Relaxed structures: C2/m TaSb2(001) on Fm-3m Fe3Al(110)

4 cells of TaSb2(001) on 3 of Fe3Al(110), with [010] along [1-1-2]; the film is strained by −2.7% and −4.0% in the plane and +2.5% along its normal. The learned potential PET-MAD placed the film on the substrate, for up to three pairs of terminations. DFT then relaxed up to 6 Å on each side of the interface, with the rest of the substrate held and the rest of the film rigid, and the same atoms of each slab alone.

The interface (18 Al, 54 Fe, 32 Sb and 16 Ta atoms), relaxed in r2SCAN+rVV10:
120
Lattice="4.0691 5.7546 0 -8.1382 5.7546 0 0 0 38.4" pbc="T T F"
Fe 0 1.439 6.606
Fe -2.035 2.877 6.606
Fe 2.035 2.877 6.606
Fe -4.069 4.316 6.606
Fe 0 4.316 6.606
Al -6.104 5.755 6.606
Al -2.035 5.755 6.606
Al 2.035 5.755 6.606
Fe -4.069 7.193 6.606
Fe 0 7.193 6.606
Fe -2.035 8.632 6.606
Fe -4.069 10.07 6.606
Fe 0 0 8.64
Fe -2.035 1.439 8.64
Al -4.069 2.877 8.64
Al 0 2.877 8.64
Fe -6.104 4.316 8.64
Fe -2.035 4.316 8.64
Fe 2.035 4.316 8.64
Fe -4.069 5.755 8.64
Fe 0 5.755 8.64
Fe -6.104 7.193 8.64
Fe -2.035 7.193 8.64
Al -4.069 8.632 8.64
Fe 0 1.439 10.675
Fe -2.035 2.877 10.675
Fe 2.035 2.877 10.675
Fe -4.069 4.316 10.675
Fe 0 4.316 10.675
Al -6.104 5.755 10.675
Al -2.035 5.755 10.675
Al 2.035 5.755 10.675
Fe -4.069 7.193 10.675
Fe 0 7.193 10.675
Fe -2.035 8.632 10.675
Fe -4.069 10.07 10.675
Al -4.069 2.883 12.717
Al -0.012 2.894 12.692
Fe -6.103 4.316 12.711
Fe -2.038 4.319 12.732
Fe -0.004 5.742 12.729
Fe -4.064 5.759 12.726
Fe -2.026 7.188 12.734
Fe 2.025 7.179 12.72
Al -4.066 8.596 12.709
Fe -4.071 11.504 12.678
Fe 2.036 4.308 12.76
Fe -6.111 7.187 12.751
Fe 0.008 1.452 14.659
Fe -2.033 2.841 14.741
Fe -4.031 4.332 14.731
Fe -0.012 7.209 14.724
Fe -4.09 10.038 14.657
Fe 0.034 4.243 14.836
Al -6.105 5.702 14.794
Al -1.994 5.746 14.796
Al 2.01 5.783 14.806
Fe -4.056 7.179 14.834
Fe -6.094 8.597 14.807
Fe -2.026 8.663 14.754
Fe 4.017 5.731 16.498
Al -4.022 2.898 16.716
Fe -0.047 5.917 16.726
Fe -1.753 4.203 16.794
Fe -3.9 5.582 16.78
Fe -2.169 7.311 16.835
Al -4.225 8.804 16.776
Al 0.198 2.588 16.877
Fe -5.926 6.951 16.942
Fe -2.005 1.456 16.979
Fe 1.916 4.473 16.956
Fe -2.045 10.059 17.014
Ta -3.866 11.348 18.883
Ta -2.94 4.098 18.957
Ta -0.715 7.175 18.951
Ta -5.911 8.541 19.004
Sb -0.081 4.44 19.219
Sb -5.149 5.818 19.326
Sb -3.085 8.682 19.408
Sb -2.036 1.477 19.6
Sb 0.684 1.701 21.131
Sb -2.357 6.006 21.062
Sb -4.397 3.138 21.212
Sb 2.725 4.578 21.154
Ta -1.61 3.346 21.68
Ta -6.716 4.788 21.652
Ta 0.4 6.2 21.674
Ta -4.667 7.634 21.652
Sb -1.909 1.368 23.692
Sb 0.125 4.245 23.692
Sb -4.961 5.684 23.692
Sb -2.926 8.561 23.692
Sb -2.767 4.166 24.209
Sb -7.854 5.604 24.209
Sb -0.733 7.043 24.209
Sb -5.819 8.482 24.209
Ta -3.078 2.218 26.224
Ta -1.044 5.096 26.224
Ta -6.13 6.534 26.224
Ta -4.096 9.412 26.224
Sb -0.316 2.398 26.819
Sb -5.403 3.837 26.819
Sb 1.718 5.275 26.819
Sb -3.368 6.714 26.819
Sb -2.615 4.038 28.47
Sb -7.701 5.476 28.47
Sb -0.58 6.915 28.47
Sb -5.666 8.354 28.47
Ta -1.871 1.348 29.034
Ta 0.163 4.226 29.034
Ta -4.923 5.664 29.034
Ta -2.889 8.541 29.034
Sb -0.045 2.217 31.031
Sb -5.131 3.656 31.031
Sb 1.99 5.095 31.031
Sb -3.097 6.533 31.031
Sb -2.825 2.034 31.794
Sb -0.791 4.912 31.794
Sb -5.877 6.35 31.794
Sb -3.843 9.227 31.794

The strained slab of C2/m TaSb2(001) alone (32 Sb and 16 Ta atoms), relaxed in r2SCAN+rVV10:
48
Lattice="4.0691 5.7546 0 -8.1382 5.7546 0 0 0 25.6" pbc="T T F"
Sb 0.063 4.215 6.369
Sb -5.023 5.654 6.368
Sb 2.098 7.092 6.368
Sb -2.988 8.531 6.369
Ta -2.689 4.003 6.533
Ta -0.654 6.881 6.533
Ta -5.741 8.319 6.533
Ta -3.706 11.197 6.533
Sb 0.672 1.628 8.487
Sb 2.707 4.505 8.486
Sb -2.38 5.944 8.486
Sb -0.345 8.821 8.487
Ta -1.621 3.248 8.905
Ta 0.413 6.125 8.905
Ta -4.673 7.564 8.905
Ta -2.639 10.441 8.905
Sb 0.12 4.163 10.993
Sb -4.966 5.602 10.993
Sb 2.155 7.04 10.993
Sb -2.932 8.479 10.993
Sb -2.772 4.084 11.509
Sb -0.738 6.961 11.509
Sb -5.824 8.4 11.509
Sb -3.79 11.277 11.509
Ta -1.049 5.014 13.525
Ta -6.135 6.452 13.525
Ta 0.986 7.891 13.525
Ta -4.101 9.33 13.525
Sb -0.321 2.316 14.12
Sb 1.713 5.193 14.12
Sb -3.373 6.632 14.12
Sb -1.339 9.509 14.12
Sb -2.62 3.956 15.771
Sb -0.585 6.833 15.771
Sb -5.671 8.272 15.771
Sb -3.637 11.149 15.771
Ta 0.158 4.144 16.335
Ta -4.928 5.582 16.335
Ta 2.193 7.021 16.335
Ta -2.894 8.46 16.335
Sb -0.05 2.136 18.332
Sb 1.984 5.013 18.332
Sb -3.102 6.452 18.332
Sb -1.067 9.329 18.332
Sb -0.796 4.83 19.094
Sb -5.882 6.268 19.094
Sb 1.239 7.707 19.094
Sb -3.848 9.146 19.094

The interface (18 Al, 54 Fe, 32 Sb and 16 Ta atoms), relaxed in r2SCAN+rVV10:
120
Lattice="4.0691 5.7546 0 -8.1382 5.7546 0 0 0 40.32" pbc="T T F"
Fe 0 1.439 6.858
Fe -2.035 2.877 6.858
Fe 2.035 2.877 6.858
Fe -4.069 4.316 6.858
Fe 0 4.316 6.858
Al -6.104 5.755 6.858
Al -2.035 5.755 6.858
Al 2.035 5.755 6.858
Fe -4.069 7.193 6.858
Fe 0 7.193 6.858
Fe -2.035 8.632 6.858
Fe -4.069 10.07 6.858
Fe 0 0 8.893
Fe -2.035 1.439 8.893
Al -4.069 2.877 8.893
Al 0 2.877 8.893
Fe -6.104 4.316 8.893
Fe -2.035 4.316 8.893
Fe 2.035 4.316 8.893
Fe -4.069 5.755 8.893
Fe 0 5.755 8.893
Fe -6.104 7.193 8.893
Fe -2.035 7.193 8.893
Al -4.069 8.632 8.893
Fe 0 1.439 10.928
Fe -2.035 2.877 10.928
Fe 2.035 2.877 10.928
Fe -4.069 4.316 10.928
Fe 0 4.316 10.928
Al -6.104 5.755 10.928
Al -2.035 5.755 10.928
Al 2.035 5.755 10.928
Fe -4.069 7.193 10.928
Fe 0 7.193 10.928
Fe -2.035 8.632 10.928
Fe -4.069 10.07 10.928
Al 0.156 2.89 12.933
Fe -7.958 5.753 12.948
Fe -3.901 5.777 12.948
Fe -1.852 1.407 12.967
Al -3.881 2.866 12.971
Fe -5.919 4.318 13.012
Fe -1.869 4.346 12.987
Fe 2.214 4.314 12.99
Fe 0.18 5.748 12.951
Fe -5.933 7.202 12.981
Fe -1.85 7.18 13.007
Al -3.882 8.62 12.969
Fe 0.386 1.474 14.944
Fe -3.661 4.372 14.936
Fe -1.676 2.847 14.968
Fe 0.416 4.28 14.979
Al 2.457 5.748 15.03
Al -5.702 5.797 15.043
Fe 0.408 7.15 14.977
Fe -3.652 7.176 15.02
Fe -3.641 10.068 14.978
Al -1.602 5.765 15.065
Fe -5.674 8.615 15.05
Fe -1.611 8.605 15.089
Al -3.65 2.961 16.892
Fe -7.681 5.819 16.871
Fe -1.515 4.164 16.992
Fe -3.579 5.728 17.015
Fe 0.452 5.659 16.964
Al -3.547 8.636 17.034
Fe -1.591 1.487 17.113
Al 0.522 2.84 17.063
Fe -5.658 4.321 17.102
Fe 2.526 4.342 17.084
Fe -5.575 7.229 17.167
Fe -1.524 7.188 17.266
Sb -6.31 5.756 19.141
Sb 0.705 7.234 19.117
Sb -2.028 5.109 19.277
Sb -5.137 9.227 19.386
Ta -2.049 2.87 21.173
Ta -0.06 5.662 21.251
Ta -5.105 7.153 21.251
Ta -3.095 9.975 21.259
Sb 0.687 2.992 21.734
Sb -4.378 4.436 21.726
Sb 2.748 5.916 21.716
Sb -2.334 7.343 21.755
Sb -1.631 4.649 23.421
Sb -6.71 6.093 23.397
Sb 0.426 7.551 23.371
Sb -4.675 8.976 23.434
Ta 1.154 4.855 23.945
Ta -0.893 1.978 23.962
Ta -3.934 6.288 23.955
Ta -1.902 9.178 23.973
Sb 0.87 2.882 25.988
Sb -4.216 4.321 25.988
Sb 2.905 5.76 25.988
Sb -2.182 7.198 25.988
Sb -2.023 2.803 26.504
Sb 0.012 5.68 26.504
Sb -5.074 7.119 26.504
Sb -3.04 9.996 26.504
Ta -0.276 3.715 28.512
Ta -5.363 5.154 28.512
Ta 1.758 6.593 28.512
Ta -3.328 8.031 28.512
Sb 0.483 1.022 29.086
Sb 2.518 3.899 29.086
Sb -2.568 5.338 29.086
Sb -0.534 8.215 29.086
Sb -1.871 2.685 30.804
Sb 0.164 5.562 30.804
Sb -4.922 7.001 30.804
Sb -2.888 9.878 30.804
Ta 0.937 2.86 31.268
Ta -4.149 4.298 31.268
Ta 2.972 5.737 31.268
Ta -2.115 7.176 31.268
Sb 0.296 1.139 33.373
Sb 2.331 4.016 33.373
Sb -2.756 5.455 33.373
Sb -0.721 8.332 33.373

The strained slab of C2/m TaSb2(001) alone (32 Sb and 16 Ta atoms), relaxed in r2SCAN+rVV10:
48
Lattice="4.0691 5.7546 0 -8.1382 5.7546 0 0 0 28" pbc="T T F"
Sb -0.993 4.354 6.949
Sb -3.973 8.76 6.949
Sb -7.298 6.783 6.997
Sb -0.235 8.144 6.998
Ta -2.495 3.194 8.943
Ta -0.295 6.198 8.927
Ta -5.484 7.49 8.925
Ta -3.387 10.566 8.943
Sb 0.427 3.421 9.408
Sb -2.627 7.734 9.411
Sb -4.688 4.879 9.472
Sb 2.433 6.316 9.472
Sb -1.933 5.097 11.086
Sb -4.993 9.402 11.087
Sb -7.014 6.539 11.174
Sb 0.093 7.958 11.175
Ta -1.195 2.416 11.632
Ta -2.219 9.599 11.633
Ta 0.829 5.283 11.662
Ta -4.248 6.734 11.663
Sb 0.552 3.321 13.684
Sb -4.535 4.759 13.684
Sb 2.586 6.198 13.684
Sb -2.5 7.636 13.684
Sb -2.341 3.241 14.201
Sb -0.306 6.119 14.201
Sb -5.393 7.557 14.201
Sb -3.358 10.434 14.201
Ta -0.595 4.154 16.209
Ta -5.681 5.592 16.209
Ta 1.44 7.031 16.209
Ta -3.647 8.47 16.209
Sb 0.165 1.46 16.782
Sb 2.2 4.338 16.782
Sb -2.887 5.776 16.782
Sb -0.852 8.653 16.782
Sb -2.189 3.123 18.5
Sb -0.155 6.001 18.5
Sb -5.241 7.439 18.5
Sb -3.206 10.316 18.5
Ta 0.619 3.298 18.965
Ta -4.468 4.737 18.965
Ta 2.653 6.175 18.965
Ta -2.433 7.614 18.965
Sb -0.022 1.577 21.07
Sb 2.013 4.454 21.07
Sb -3.074 5.893 21.07
Sb -1.039 8.77 21.07
